Relaxed structures from a DFT study of one W atom on free-standing monolayer 1H-MoS2 with three empty S columns about one ring

They can include metastable forms and reference structures, such as a clean host or a free molecule. Learned potentials proposed many of the starting structures, and made any amorphous part.

A slab (Mo27S48W), relaxed in r2SCAN+rVV10:
76
Lattice="14.2758 8.2421 0 -14.2758 8.2421 0 0 0 17" pbc="T T F"
S 0.012 3.599 6.827
S -2.985 14.736 6.948
S -3.158 3.602 6.979
S 3.189 3.62 6.958
S -6.396 3.692 7.008
S -4.801 6.407 7.021
S -1.6 6.352 7.02
S 1.599 6.398 6.985
S 4.782 6.424 7.004
S 7.999 6.438 7.028
S -8.058 6.464 7.039
S -3.176 9.142 7.029
S -0.014 9.137 7.023
S 9.567 9.144 6.969
S -9.63 9.18 7.007
S -6.365 9.168 7.024
S 3.148 9.178 7.014
S 6.325 9.188 7.009
S -7.899 11.918 7.017
S -4.707 11.925 7.031
S -1.53 11.95 7.027
S 1.509 11.983 7.019
S 4.651 11.98 7.037
S 2.814 14.825 7.044
Mo 0.448 1.703 8.153
Mo 3.044 1.838 8.519
Mo -1.576 4.459 8.524
Mo 1.593 4.517 8.481
Mo 11.148 10.031 8.55
Mo 7.931 10.092 8.542
Mo -1.261 15.343 8.485
Mo -4.777 4.559 8.551
Mo 4.775 4.582 8.551
Mo -6.405 7.337 8.576
Mo -3.185 7.289 8.575
Mo -0.001 7.273 8.558
Mo 3.173 7.321 8.558
Mo 6.37 7.349 8.563
Mo -9.695 7.39 8.582
Mo 9.627 7.367 8.556
Mo -7.96 10.088 8.569
Mo -4.754 10.077 8.582
Mo -1.584 10.062 8.58
Mo 1.557 10.081 8.574
Mo 4.72 10.11 8.568
Mo -6.301 12.842 8.573
Mo -3.095 12.874 8.564
Mo -0.013 12.911 8.584
Mo 3.031 12.92 8.592
Mo 6.269 12.862 8.569
Mo 1.223 15.519 8.638
W -1.127 0.975 9.836
S 0.062 3.25 9.979
S -3.142 3.59 10.11
S 3.141 3.612 10.076
S 6.359 3.679 10.113
S -1.575 6.301 10.097
S 1.586 6.327 10.086
S -4.796 6.387 10.117
S 4.776 6.412 10.11
S 8.006 6.45 10.107
S -8.05 6.457 10.115
S -3.172 9.133 10.132
S -0.006 9.115 10.119
S -9.652 9.205 10.101
S -6.376 9.17 10.128
S 3.152 9.161 10.121
S 6.343 9.191 10.109
S 9.578 9.174 10.104
S -4.703 11.94 10.121
S 7.891 11.92 10.098
S -1.546 11.951 10.13
S 1.503 11.964 10.142
S 4.668 11.966 10.117
S -2.891 14.78 10.115
S 2.858 14.803 10.173

A slab (Mo27S48W), relaxed in r2SCAN+rVV10:
76
Lattice="14.2758 8.2421 0 -14.2758 8.2421 0 0 0 17" pbc="T T F"
S -11.155 6.459 6.826
S 11.274 6.538 6.949
S -0.031 3.274 7.045
S -3.144 3.564 7.019
S 3.134 3.56 7.006
S 6.371 3.691 7.015
S -1.575 6.286 7.036
S 1.569 6.28 7.039
S -7.936 6.434 6.983
S -4.754 6.385 7.012
S 4.756 6.394 7.023
S 7.974 6.452 7.03
S -3.157 9.131 7.007
S -0.001 9.105 7.008
S 3.147 9.129 7.02
S -9.548 9.201 6.956
S -6.323 9.177 7.002
S 6.329 9.169 7.027
S 9.586 9.191 7.026
S 4.7 11.929 7.018
S 7.905 11.91 7.021
S -4.702 11.956 7.026
S -1.575 11.961 6.967
S 1.539 11.953 6.979
Mo -12.579 7.784 8.153
Mo -9.569 7.369 8.479
Mo 12.66 7.726 8.489
Mo -11.163 9.965 8.518
Mo -7.921 10.093 8.549
Mo -1.572 10.07 8.54
Mo -0.017 12.884 8.549
Mo 3.073 12.896 8.523
Mo -0.227 1.551 8.64
Mo -1.572 4.415 8.593
Mo 1.552 4.4 8.583
Mo -7.978 4.611 8.556
Mo -4.768 4.556 8.573
Mo 4.756 4.553 8.568
Mo 7.97 4.612 8.571
Mo -0.003 7.247 8.569
Mo -6.35 7.335 8.555
Mo -3.162 7.281 8.567
Mo 3.151 7.275 8.575
Mo 6.349 7.335 8.581
Mo 9.603 7.374 8.563
Mo 11.176 10.025 8.584
Mo -4.727 10.09 8.561
Mo 1.559 10.074 8.551
Mo 4.72 10.088 8.574
Mo 7.922 10.088 8.578
Mo -3.083 12.901 8.555
W 0.284 15.021 9.837
S -11.43 6.676 9.978
S 3.145 3.529 10.101
S -3.164 3.569 10.142
S -6.386 3.686 10.118
S 6.366 3.674 10.111
S -1.58 6.309 10.117
S 1.567 6.291 10.115
S -4.768 6.398 10.119
S 4.753 6.384 10.127
S 7.989 6.447 10.12
S -8.005 6.458 10.083
S 11.353 6.595 10.116
S -3.146 9.146 10.107
S -0.008 9.122 10.098
S 3.133 9.144 10.116
S -9.578 9.162 10.074
S -6.336 9.177 10.107
S 6.324 9.176 10.131
S 9.577 9.176 10.129
S -4.689 11.956 10.105
S -1.544 11.954 10.102
S 1.537 11.975 10.11
S 4.67 11.976 10.096
S -0.028 3.325 10.174

A slab (Mo27S48W), relaxed in r2SCAN+rVV10:
76
Lattice="14.2758 8.2421 0 -14.2758 8.2421 0 0 0 17" pbc="T T F"
S -3.105 14.67 6.826
S 0.026 3.454 6.947
S -3.13 3.624 6.967
S 3.167 3.587 7.027
S -6.39 3.69 7.008
S 6.362 3.682 7.023
S -1.57 6.335 7.027
S -4.789 6.41 7.009
S 1.601 6.351 7.031
S 4.776 6.417 7.028
S 7.981 6.449 7.018
S -8.044 6.463 7.037
S -11.425 6.631 7.045
S -3.166 9.128 7.004
S 0.011 9.12 7.016
S -9.617 9.182 7.02
S -6.369 9.166 7.014
S 3.159 9.167 7.024
S 6.332 9.193 7.02
S 9.583 9.173 6.978
S -4.736 11.897 6.984
S -1.534 11.909 6.957
S 1.517 11.989 7.007
S 4.654 11.985 7.039
Mo -1.244 15.242 8.151
Mo 0.361 1.657 8.484
Mo -3.108 1.813 8.548
Mo -4.769 4.567 8.541
Mo 9.632 7.374 8.523
Mo -3.109 12.844 8.48
Mo -0.064 12.927 8.519
Mo 3.093 1.793 8.584
Mo -1.562 4.46 8.555
Mo 1.584 4.48 8.564
Mo -7.998 4.621 8.57
Mo 4.776 4.579 8.58
Mo -6.389 7.339 8.568
Mo -3.174 7.29 8.563
Mo 0.01 7.275 8.572
Mo 3.178 7.317 8.582
Mo -9.666 7.395 8.594
Mo 6.377 7.352 8.574
Mo -12.82 7.663 8.639
Mo -7.946 10.092 8.574
Mo -4.747 10.073 8.557
Mo -1.574 10.055 8.551
Mo 1.565 10.088 8.569
Mo 4.725 10.116 8.576
Mo 7.945 10.096 8.55
Mo -6.293 12.845 8.557
Mo 3.035 12.939 8.583
W 12.869 8.727 9.835
S -2.778 14.803 9.978
S 0.034 3.351 10.114
S -3.15 3.6 10.102
S 3.158 3.601 10.13
S -6.371 3.687 10.098
S 6.385 3.687 10.119
S -1.576 6.322 10.106
S 1.589 6.34 10.121
S -4.781 6.392 10.108
S 4.786 6.419 10.132
S -8.022 6.455 10.118
S 8.037 6.452 10.096
S -3.16 9.139 10.109
S -0.001 9.133 10.113
S -9.603 9.198 10.143
S -6.351 9.171 10.121
S 3.152 9.175 10.128
S 6.353 9.198 10.116
S 9.602 9.165 10.109
S -4.68 11.945 10.084
S -1.552 11.955 10.075
S 1.484 11.996 10.101
S 4.665 11.981 10.116
S -11.383 6.604 10.174

A slab (Mo27S48W), relaxed in r2SCAN+rVV10:
76
Lattice="14.2758 8.2421 0 -14.2758 8.2421 0 0 0 17" pbc="T T F"
S 3.057 14.684 6.825
S -0.042 3.437 6.943
S 1.51 11.917 6.944
S -3.188 3.603 7.017
S 3.107 3.643 6.961
S -6.385 3.695 7.012
S 6.366 3.7 7.003
S 1.545 6.346 7.017
S -4.804 6.432 7.021
S -1.624 6.358 7.024
S 4.768 6.422 6.999
S -8.015 6.465 7.013
S 8.025 6.473 7.029
S 11.405 6.638 7.038
S -0.038 9.131 7.008
S 3.143 9.139 6.991
S -9.626 9.191 6.985
S -6.364 9.207 7.016
S -3.185 9.178 7.018
S 6.351 9.177 7.001
S 9.605 9.195 7.014
S 4.715 11.908 6.97
S -4.677 11.995 7.034
S -1.538 12.002 7.005
Mo 1.196 15.251 8.151
W -0.353 1.673 8.494
Mo 4.749 4.582 8.535
Mo -9.67 7.385 8.521
Mo -7.977 10.11 8.55
Mo 1.551 10.064 8.54
Mo 4.727 10.084 8.543
Mo 3.085 12.849 8.468
Mo 0.051 12.939 8.513
Mo 6.267 12.858 8.547
Mo -3.102 1.814 8.576
Mo 3.064 1.843 8.553
Mo -1.608 4.488 8.558
Mo 1.541 4.479 8.551
Mo -4.8 4.592 8.57
Mo 7.975 4.631 8.563
Mo -3.203 7.328 8.574
Mo -0.034 7.285 8.564
Mo 3.151 7.301 8.552
Mo -6.407 7.365 8.567
Mo 6.369 7.352 8.557
Mo 9.648 7.406 8.586
Mo 12.795 7.672 8.642
Mo -4.752 10.126 8.57
Mo -1.589 10.099 8.563
Mo 7.927 10.105 8.563
Mo -3.06 12.95 8.581
Mo -12.849 8.729 9.861
S 2.758 14.791 9.964
S -0.049 3.353 10.12
S -3.182 3.617 10.124
S 3.129 3.624 10.102
S -6.409 3.699 10.108
S 6.348 3.702 10.094
S -1.613 6.349 10.113
S 1.554 6.34 10.1
S -4.812 6.431 10.123
S 4.761 6.409 10.098
S -8.067 6.464 10.088
S 8.001 6.469 10.108
S -0.022 9.144 10.104
S -9.644 9.179 10.108
S -6.382 9.21 10.111
S -3.177 9.185 10.121
S 3.139 9.151 10.097
S 6.332 9.184 10.108
S 9.588 9.212 10.131
S -4.69 11.99 10.111
S -1.504 12.007 10.097
S 1.531 11.96 10.068
S 4.658 11.952 10.073
S 11.349 6.607 10.175
